Relaxed structures: F-43m GaP(110) on R-3 Y6WO12(10-11)

4 cells of GaP(110) on 2 of Y6WO12(10-11), with [1-12] along [1-10-1]; the film is strained by +1.3% and −3.7% in the plane and +0.8% along its normal. The learned potential PET-MAD placed the film on the substrate, for up to three pairs of terminations. DFT then relaxed up to 6 Å on each side of the interface, with the rest of the substrate held and the rest of the film rigid, and the same atoms of each slab alone.

The interface (40 Ga, 72 O, 40 P, 6 W and 36 Y atoms), relaxed in r2SCAN+rVV10:
194
Lattice="6.4185 0 0 -1.9337 12.6905 0 0 0 51.2" pbc="T T F"
O 4.346 0.908 6.897
O 3.379 7.253 6.897
O 0.567 2.704 7.012
O -0.4 9.049 7.012
Y 2.611 1.9 7.283
Y 1.644 8.245 7.283
O 3.005 4.144 7.761
O 2.038 10.489 7.761
Y 0.796 4.567 7.93
Y -0.17 10.912 7.93
O 1.367 0.31 8.207
O 0.4 6.656 8.207
Y 5.761 1.414 8.354
Y 4.794 7.759 8.354
O 5.439 3.817 9.124
O 4.472 10.162 9.124
O 3.285 2.219 9.445
O 2.318 8.564 9.445
W 3.622 4.142 9.55
W 2.655 10.488 9.55
O 3.789 6.002 9.726
O 2.822 12.347 9.726
O 1.663 4.468 9.997
O 0.696 10.813 9.997
Y 2.201 0.444 10.43
Y 1.234 6.79 10.43
O 0.281 1.538 10.522
O -0.686 7.883 10.522
O 4.097 3.985 11.408
O 3.13 10.331 11.408
Y 0.053 3.515 11.46
Y -0.914 9.86 11.46
Y 5.477 0.178 11.938
Y 4.51 6.523 11.938
O 0.095 5.676 12.059
O -0.872 12.021 12.059
O 3.373 0.828 12.204
O 2.406 7.173 12.204
O 5.596 2.142 13.056
O 4.63 8.487 13.056
O 1.489 3.639 13.201
O 0.522 9.984 13.201
Y 3.493 2.792 13.322
Y 2.526 9.137 13.322
Y 1.546 5.776 13.794
Y 0.579 12.121 13.794
O 3.923 5.354 13.906
O 2.956 11.7 13.906
O 2.241 1.416 14.649
O 1.274 7.761 14.649
Y 0.317 2.59 14.858
Y -0.649 8.935 14.858
O -0.076 4.934 15.293
O -1.043 11.28 15.293
O 4.267 3.307 15.553
O 3.3 9.653 15.553
W 4.485 5.22 15.752
W 3.518 11.565 15.752
O 5.669 0.787 15.952
O 4.702 7.132 15.952
O 2.627 5.505 16.212
O 1.66 11.851 16.212
Y 3.2 1.505 16.647
Y 2.234 7.85 16.647
O 1.277 2.679 16.856
O 0.31 9.024 16.856
O 5.047 5.086 17.599
O 4.08 11.431 17.599
Y 1.006 4.664 17.711
Y 0.039 11.01 17.711
Y 0.025 1.303 18.182
Y -0.942 7.648 18.182
O 2.029 0.456 18.303
O 1.062 6.801 18.303
O 4.34 1.953 18.449
O 3.373 8.298 18.449
O 0.145 3.267 19.3
O -0.822 9.612 19.3
O 2.458 4.742 19.433
O 1.5 11.094 19.453
Y 4.471 3.945 19.57
Y 3.494 10.225 19.577
Y 3.474 0.552 20.016
O 5.872 0.162 20.139
O 4.878 6.45 20.086
Y 2.518 6.882 20.069
O 3.24 2.522 20.934
O 2.272 8.889 20.972
Y 1.265 3.73 21.074
Y 0.356 10.005 21.107
O 0.866 5.992 21.495
O -0.104 12.38 21.537
O 5.222 4.416 21.814
O 4.185 10.818 21.879
W 5.399 6.335 21.995
W 4.397 12.674 21.998
O -0.856 8.315 22.107
O 0.069 1.997 22.206
O 3.564 6.534 22.347
O 4.478 0.283 22.392
Y 4.171 2.645 22.859
O 2.273 3.76 23.048
Y 3.267 8.885 23.009
O 1.177 10.195 23.252
O -0.459 6.373 23.746
Y 0.795 12.254 23.709
O 0.542 0.04 23.761
Y 1.79 5.673 23.927
O 1.919 7.73 24.081
Y 1.038 2.376 24.261
Y 0.032 8.601 24.327
O 2.987 1.565 24.413
O 4.393 8.707 24.983
O 0.597 4.313 25.146
P 3.782 5.382 26.313
Ga 3.784 7.777 26.483
P -0.368 11.598 26.526
P 5.767 1.986 26.582
Ga -0.518 4.386 26.626
P 1.577 8.497 26.756
Ga 1.415 1.116 27.186
Ga 1.575 10.682 27.279
Ga 2.83 4.68 28.378
P 0.595 5.305 28.533
P 4.874 8.456 28.539
Ga 4.871 1.345 28.632
P 2.751 2.264 28.634
Ga -1.346 10.768 28.592
Ga 0.617 7.651 28.674
P 2.955 11.702 28.742
Ga -0.408 4.543 30.515
P 3.819 5.323 30.476
Ga 3.9 7.679 30.532
P -0.322 11.686 30.522
Ga 1.679 1.37 30.557
P 5.932 2.18 30.55
P 1.727 8.478 30.569
Ga 1.821 10.818 30.611
Ga 4.883 1.35 32.482
P 2.722 2.163 32.482
Ga 2.795 4.522 32.482
P 0.634 5.335 32.482
Ga 0.707 7.695 32.482
P 4.964 8.508 32.482
Ga -1.381 10.868 32.482
P 2.876 11.681 32.482
Ga 1.674 1.35 34.419
P 5.931 2.163 34.419
Ga -0.414 4.522 34.419
P 3.843 5.335 34.419
Ga 3.916 7.695 34.419
P 1.755 8.508 34.419
Ga 1.828 10.868 34.419
P -0.333 11.681 34.419
Ga 4.883 1.35 36.357
P 2.722 2.163 36.357
Ga 2.795 4.522 36.357
P 0.634 5.335 36.357
Ga 0.707 7.695 36.357
P 4.964 8.508 36.357
Ga -1.381 10.868 36.357
P 2.876 11.681 36.357
Ga 1.674 1.35 38.294
P 5.931 2.163 38.294
Ga -0.414 4.522 38.294
P 3.843 5.335 38.294
Ga 3.916 7.695 38.294
P 1.755 8.508 38.294
Ga 1.828 10.868 38.294
P -0.333 11.681 38.294
Ga 4.875 1.333 40.203
P 2.706 2.145 40.246
Ga 2.787 4.506 40.203
P 0.618 5.318 40.246
Ga 0.699 7.678 40.203
P 4.949 8.49 40.246
Ga -1.389 10.851 40.203
P 2.861 11.663 40.246
P 5.928 2.157 42.144
P 3.84 5.33 42.144
P 1.752 8.503 42.144
P -0.336 11.675 42.144
Ga 1.675 1.348 42.241
Ga -0.413 4.521 42.241
Ga 3.918 7.693 42.241
Ga 1.83 10.866 42.241
Ga 4.572 1.117 43.706
Ga 2.484 4.29 43.706
Ga 0.396 7.463 43.706
Ga 4.727 10.635 43.706
P 2.58 2.065 44.319
P 0.492 5.238 44.319
P 4.822 8.41 44.319
P 2.735 11.583 44.319

The strained slab of F-43m GaP(110) alone (40 Ga and 40 P atoms), relaxed in r2SCAN+rVV10:
80
Lattice="6.4185 0 0 -1.9337 12.6905 0 0 0 32" pbc="T T F"
P 5.773 2.126 7.06
P 3.685 5.299 7.06
P 1.596 8.471 7.06
P -0.491 11.644 7.06
Ga 1.345 1.177 7.681
Ga 5.676 4.35 7.681
Ga 3.588 7.523 7.681
Ga 1.5 10.695 7.681
Ga 4.877 1.404 9.137
Ga 2.789 4.577 9.137
Ga 0.701 7.75 9.137
Ga -1.387 10.922 9.137
P 2.708 2.216 9.236
P 0.619 5.389 9.236
P 4.95 8.562 9.236
P 2.862 11.734 9.235
P 5.899 2.198 11.134
P 3.811 5.37 11.134
P 1.723 8.543 11.134
P -0.365 11.716 11.134
Ga 1.653 1.386 11.178
Ga -0.435 4.558 11.178
Ga 3.895 7.731 11.178
Ga 1.807 10.903 11.178
Ga 4.869 1.401 13.094
P 2.708 2.214 13.094
Ga 2.781 4.574 13.094
P 0.62 5.386 13.094
Ga 0.693 7.746 13.094
P 4.95 8.559 13.094
Ga -1.395 10.919 13.094
P 2.862 11.732 13.094
Ga 1.66 1.401 15.031
P 5.917 2.214 15.031
Ga -0.428 4.574 15.031
P 3.829 5.386 15.031
Ga 3.902 7.746 15.031
P 1.741 8.559 15.031
Ga 1.814 10.919 15.031
P -0.347 11.732 15.031
Ga 4.869 1.401 16.969
P 2.708 2.214 16.969
Ga 2.781 4.574 16.969
P 0.62 5.386 16.969
Ga 0.693 7.746 16.969
P 4.95 8.559 16.969
Ga -1.395 10.919 16.969
P 2.862 11.732 16.969
Ga 1.66 1.401 18.906
P 5.917 2.214 18.907
Ga -0.428 4.574 18.906
P 3.829 5.386 18.907
Ga 3.902 7.746 18.906
P 1.741 8.559 18.907
Ga 1.814 10.919 18.906
P -0.347 11.732 18.907
Ga 4.862 1.384 20.815
Ga 2.773 4.557 20.815
Ga 0.685 7.729 20.815
Ga -1.403 10.902 20.815
P 2.693 2.196 20.858
P 0.605 5.369 20.858
P 4.935 8.541 20.858
P 2.847 11.714 20.858
P 5.914 2.208 22.756
P 3.826 5.381 22.756
P 1.738 8.554 22.756
P -0.35 11.726 22.756
Ga 1.662 1.399 22.853
Ga -0.426 4.572 22.853
Ga 3.904 7.744 22.853
Ga 1.816 10.917 22.853
Ga 4.559 1.169 24.318
Ga 2.471 4.341 24.318
Ga 0.383 7.514 24.318
Ga 4.713 10.686 24.318
P 2.566 2.116 24.931
P 0.478 5.289 24.931
P 4.809 8.461 24.931
P 2.721 11.634 24.931

The interface (40 Ga, 72 O, 40 P, 6 W and 36 Y atoms), relaxed in r2SCAN+rVV10:
194
Lattice="6.4185 0 0 -1.9337 12.6905 0 0 0 51.2" pbc="T T F"
O 3.315 2.957 6.887
O 2.348 9.302 6.887
Y 5.414 2.535 7.012
Y 4.447 8.88 7.012
O 5.459 4.581 7.464
Y 3.364 5.119 7.512
O 4.492 10.927 7.464
Y 2.397 11.464 7.512
O 1.437 6.046 7.598
O 0.47 12.392 7.598
O 4.743 0.945 8.34
O 3.776 7.29 8.34
Y 2.533 1.624 8.593
O 0.517 2.553 8.587
Y 1.567 7.969 8.593
O -0.449 8.898 8.587
Y 0.474 4.734 9.119
Y -0.493 11.079 9.119
O 2.845 4.269 9.408
O 1.878 10.614 9.408
O 1.267 0.323 10.077
O 0.3 6.669 10.077
Y 5.773 1.453 10.281
Y 4.806 7.798 10.281
O 5.351 3.812 10.706
O 4.385 10.157 10.706
O 3.323 2.181 10.947
O 2.356 8.526 10.947
W 3.497 4.072 11.218
W 2.53 10.417 11.218
O 3.741 6.007 11.386
O 2.774 12.352 11.386
O 1.683 4.374 11.74
O 0.716 10.72 11.74
Y 2.234 0.38 12.08
Y 1.267 6.725 12.08
O 0.31 1.553 12.289
O -0.657 7.899 12.289
O 4.08 3.96 13.033
O 3.113 10.306 13.033
Y 0.039 3.539 13.145
Y -0.928 9.884 13.145
Y 5.477 0.178 13.616
Y 4.51 6.523 13.616
O 0.095 5.676 13.737
O -0.872 12.021 13.737
O 3.373 0.828 13.883
O 2.406 7.173 13.883
O 5.596 2.142 14.734
O 4.63 8.487 14.734
O 1.489 3.639 14.879
O 0.522 9.984 14.879
Y 3.493 2.792 15.001
Y 2.526 9.137 15.001
Y 1.546 5.776 15.472
Y 0.579 12.121 15.472
O 3.923 5.354 15.584
O 2.956 11.7 15.584
O 2.241 1.416 16.327
O 1.274 7.761 16.327
Y 0.317 2.59 16.536
Y -0.649 8.935 16.536
O -0.076 4.934 16.971
O -1.043 11.28 16.971
O 4.267 3.307 17.231
O 3.3 9.653 17.231
W 4.485 5.22 17.43
W 3.518 11.565 17.43
O 5.669 0.787 17.63
O 4.702 7.132 17.63
O 2.627 5.505 17.89
O 1.66 11.851 17.89
Y 3.2 1.505 18.325
Y 2.234 7.85 18.325
O 1.277 2.679 18.534
O 0.31 9.024 18.534
O 5.047 5.086 19.277
O 4.08 11.431 19.277
Y 1.006 4.664 19.389
Y 0.039 11.01 19.389
Y -0.935 7.671 19.839
Y 0.014 1.361 19.875
O 1.07 6.81 19.927
O 1.985 0.458 19.962
O 4.326 1.941 20.131
O 3.382 8.376 20.113
O 0.196 3.249 21.023
O 2.446 4.75 21.146
O -0.804 9.65 21.085
O 1.454 11.147 21.17
Y 4.494 3.955 21.255
Y 3.48 10.315 21.254
O 4.877 6.317 21.567
Y 3.354 0.615 21.664
Y 2.548 6.9 21.652
O 5.661 0.041 21.957
O 3.289 2.558 22.63
O 2.243 8.955 22.595
Y 1.32 3.813 22.949
Y 0.321 10.11 22.924
O 0.863 6.157 23.007
O -0.144 12.426 23.178
O 5.348 4.442 23.394
W -0.91 6.463 23.403
O 0.163 1.888 23.605
W 0.022 0.072 23.675
O 3.633 6.7 23.7
O 4.308 10.8 23.675
O -0.75 8.26 23.758
Y 3.391 8.783 24.387
Y 4.367 2.775 24.514
O 4.844 0.359 24.784
O 2.41 3.598 24.949
O 1.4 9.782 25.067
P 1.508 0.606 26.21
Ga -0.634 6.156 26.211
Ga 1.832 12.634 26.426
Ga 1.555 3.021 26.487
P 1.862 10.301 26.517
P -0.586 3.844 26.61
P 3.593 7.039 26.608
Ga 3.751 9.145 27.341
Ga 0.614 0.016 28.331
P 0.463 6.989 28.298
P 4.811 0.728 28.4
P 2.666 3.828 28.446
Ga 4.86 3.099 28.532
Ga 2.626 6.182 28.53
Ga 0.715 9.31 28.455
P -1.351 10.351 28.665
P 1.588 0.716 30.373
Ga 1.654 3.069 30.404
P -0.507 3.892 30.449
Ga -0.459 6.254 30.358
P 3.773 7.026 30.412
P 1.748 10.214 30.383
Ga 1.829 12.585 30.364
Ga 3.892 9.372 30.49
P 4.788 0.705 32.345
Ga 4.862 3.064 32.345
P 2.7 3.877 32.345
Ga 2.773 6.237 32.345
P 0.612 7.05 32.345
Ga 0.685 9.409 32.345
P -1.476 10.222 32.345
Ga -1.403 12.582 32.345
P 1.579 0.705 34.283
Ga 1.652 3.064 34.283
P -0.509 3.877 34.283
Ga -0.436 6.237 34.283
P 3.821 7.05 34.283
Ga 3.895 9.409 34.283
P 1.733 10.222 34.283
Ga 1.807 12.582 34.283
P 4.788 0.705 36.22
Ga 4.862 3.064 36.22
P 2.7 3.877 36.22
Ga 2.773 6.237 36.22
P 0.612 7.05 36.22
Ga 0.685 9.409 36.22
P -1.476 10.222 36.22
Ga -1.403 12.582 36.22
P 1.579 0.705 38.158
Ga 1.652 3.064 38.158
P -0.509 3.877 38.158
Ga -0.436 6.237 38.158
P 3.821 7.05 38.158
Ga 3.895 9.409 38.158
P 1.733 10.222 38.158
Ga 1.807 12.582 38.158
P 4.773 0.687 40.11
Ga 4.854 3.047 40.067
P 2.685 3.859 40.11
Ga 2.766 6.22 40.067
P 0.597 7.032 40.11
Ga 0.678 9.393 40.067
P -1.491 10.205 40.11
Ga -1.41 12.565 40.067
P 1.576 0.699 42.008
P -0.512 3.872 42.008
P 3.818 7.044 42.008
P 1.73 10.217 42.008
Ga 1.654 3.062 42.104
Ga -0.434 6.235 42.104
Ga 3.896 9.408 42.104
Ga 1.808 12.58 42.104
Ga 4.551 2.832 43.57
Ga 2.463 6.004 43.57
Ga 0.375 9.177 43.57
Ga -1.713 12.35 43.57
P 4.647 0.607 44.182
P 2.559 3.779 44.182
P 0.471 6.952 44.182
P 4.801 10.125 44.182

The interface (40 Ga, 72 O, 40 P, 6 W and 36 Y atoms), relaxed in r2SCAN+rVV10:
194
Lattice="6.4185 0 0 -1.9337 12.6905 0 0 0 51.2" pbc="T T F"
O 5.461 5.698 6.665
O 4.495 12.043 6.665
O 3.87 2.606 6.942
O 2.904 8.952 6.942
Y 4.643 0.213 7.043
Y 3.676 6.558 7.043
O 2.247 1.038 8.075
W 2.546 2.84 8.138
O 2.632 4.826 8.065
O 1.28 7.383 8.075
W 1.58 9.185 8.138
O 1.666 11.171 8.065
O 0.691 3.163 8.275
O -0.276 9.508 8.275
Y 0.167 5.489 8.486
Y -0.8 11.834 8.486
O 5.541 0.441 8.927
O 4.575 6.786 8.927
O 3.304 2.874 9.811
O 2.337 9.22 9.811
Y 5.649 2.377 9.913
Y 4.682 8.722 9.913
Y 3.497 5.376 10.313
Y 2.53 11.722 10.313
O 5.543 4.525 10.364
O 4.576 10.87 10.364
O 1.397 6.01 10.58
O 0.43 12.355 10.58
O 4.669 0.988 11.456
O 3.702 7.333 11.456
O 0.583 2.51 11.609
O -0.384 8.855 11.609
Y 2.553 1.578 11.723
Y 1.586 7.923 11.723
Y 0.579 4.65 12.186
Y -0.388 10.995 12.186
O 2.956 4.229 12.298
O 1.989 10.574 12.298
O 1.274 0.291 13.042
O 0.307 6.636 13.042
Y 5.769 1.464 13.251
Y 4.802 7.81 13.251
O 5.376 3.809 13.685
O 4.409 10.154 13.685
O 3.3 2.182 13.946
O 2.334 8.527 13.946
W 3.518 4.095 14.145
W 2.551 10.44 14.145
O 3.735 6.007 14.345
O 2.769 12.352 14.345
O 1.66 4.38 14.605
O 0.693 10.726 14.605
Y 2.234 0.38 15.039
Y 1.267 6.725 15.039
O 0.31 1.553 15.249
O -0.657 7.899 15.249
O 4.08 3.96 15.992
O 3.113 10.306 15.992
Y 0.039 3.539 16.104
Y -0.928 9.884 16.104
Y 5.477 0.178 16.575
Y 4.51 6.523 16.575
O 0.095 5.676 16.696
O -0.872 12.021 16.696
O 3.373 0.828 16.842
O 2.406 7.173 16.842
O 5.596 2.142 17.693
O 4.63 8.487 17.693
O 1.489 3.639 17.839
O 0.522 9.984 17.839
Y 3.493 2.792 17.96
Y 2.526 9.137 17.96
Y 1.546 5.776 18.431
Y 0.579 12.121 18.431
O 3.923 5.354 18.543
O 2.956 11.7 18.543
O 2.241 1.416 19.286
O 1.274 7.761 19.286
Y 0.294 2.633 19.478
Y -0.645 8.863 19.52
O -0.089 4.964 19.83
O -1.063 11.264 19.916
O 4.279 3.255 20.115
O 3.251 9.674 20.202
W 4.514 5.238 20.392
W 3.501 11.581 20.358
O 5.681 0.763 20.634
O 4.716 7.112 20.66
O 2.634 5.522 20.826
O 1.639 11.924 20.801
Y 3.182 1.631 21.287
Y 2.273 7.828 21.289
O 1.258 2.687 21.453
O 0.278 9.05 21.58
O 5.078 4.812 22.111
Y 0.011 11.121 22.107
O 4.085 11.359 22.25
Y 1.084 4.639 22.42
Y -0.036 1.422 22.835
O 1.899 0.47 22.894
O 1.156 6.825 22.975
O 3.435 8.377 23.103
Y -0.789 7.819 23.201
O 4.224 1.878 23.305
O 1.332 11.019 23.823
O 0.205 3.235 23.856
O 2.638 4.697 23.925
Y 3.35 10.362 24.108
Y 4.678 4.055 24.222
O 4.911 6.243 24.424
Y 2.804 6.722 24.499
Y 3.246 0.332 24.578
O -1.169 9.4 24.855
O 3.341 12.372 25.133
Ga -0.463 9.727 26.522
P 1.661 8.714 26.636
Ga 5.807 0.17 26.848
P 5.596 2.536 26.774
P -0.371 12.087 26.797
P 3.451 5.507 27.039
Ga 1.496 6.578 27.497
Ga 3.604 3.286 27.551
P 4.783 8.834 28.625
Ga 2.581 9.564 28.712
P 2.667 11.931 28.738
Ga 0.115 3.196 28.838
Ga 4.511 6.521 28.868
Ga 0.459 12.616 28.868
P 2.242 2.282 29.017
P 0.178 5.551 28.999
P 1.482 8.781 30.712
Ga -0.729 9.524 30.718
P 5.557 2.371 30.802
Ga 3.415 3.245 30.833
P 3.497 5.607 30.797
Ga 1.35 6.439 30.85
P -0.635 11.874 30.798
Ga 3.611 12.684 30.755
Ga 2.316 0.033 32.723
P 2.389 2.393 32.723
Ga 0.228 3.206 32.723
P 0.301 5.565 32.723
Ga 4.558 6.378 32.723
P 4.631 8.738 32.723
Ga 2.47 9.551 32.723
P 2.543 11.911 32.723
Ga 5.525 0.033 34.66
P 5.598 2.393 34.661
Ga 3.437 3.206 34.66
P 3.51 5.565 34.661
Ga 1.349 6.378 34.66
P 1.422 8.738 34.661
Ga -0.739 9.551 34.66
P -0.666 11.911 34.661
Ga 2.316 0.033 36.598
P 2.389 2.393 36.598
Ga 0.228 3.206 36.598
P 0.301 5.565 36.598
Ga 4.558 6.378 36.598
P 4.631 8.738 36.598
Ga 2.47 9.551 36.598
P 2.543 11.911 36.598
Ga 5.525 0.033 38.536
P 5.598 2.393 38.536
Ga 3.437 3.206 38.536
P 3.51 5.565 38.536
Ga 1.349 6.378 38.536
P 1.422 8.738 38.536
Ga -0.739 9.551 38.536
P -0.666 11.911 38.536
Ga 2.323 0.05 40.444
Ga 0.235 3.223 40.444
Ga 4.566 6.395 40.444
Ga 2.478 9.568 40.444
P 2.404 2.41 40.488
P 0.316 5.583 40.488
P 4.647 8.756 40.488
P 2.559 11.928 40.488
P 5.601 2.398 42.385
P 3.513 5.571 42.385
P 1.425 8.743 42.385
P -0.663 11.916 42.385
Ga 5.523 0.035 42.482
Ga 3.435 3.208 42.482
Ga 1.347 6.38 42.482
Ga -0.741 9.553 42.482
Ga 2.626 0.266 43.947
Ga 0.538 3.438 43.947
Ga 4.869 6.611 43.947
Ga 2.781 9.783 43.947
P 2.53 2.491 44.56
P 0.442 5.663 44.56
P 4.773 8.836 44.56
P 2.685 12.009 44.56
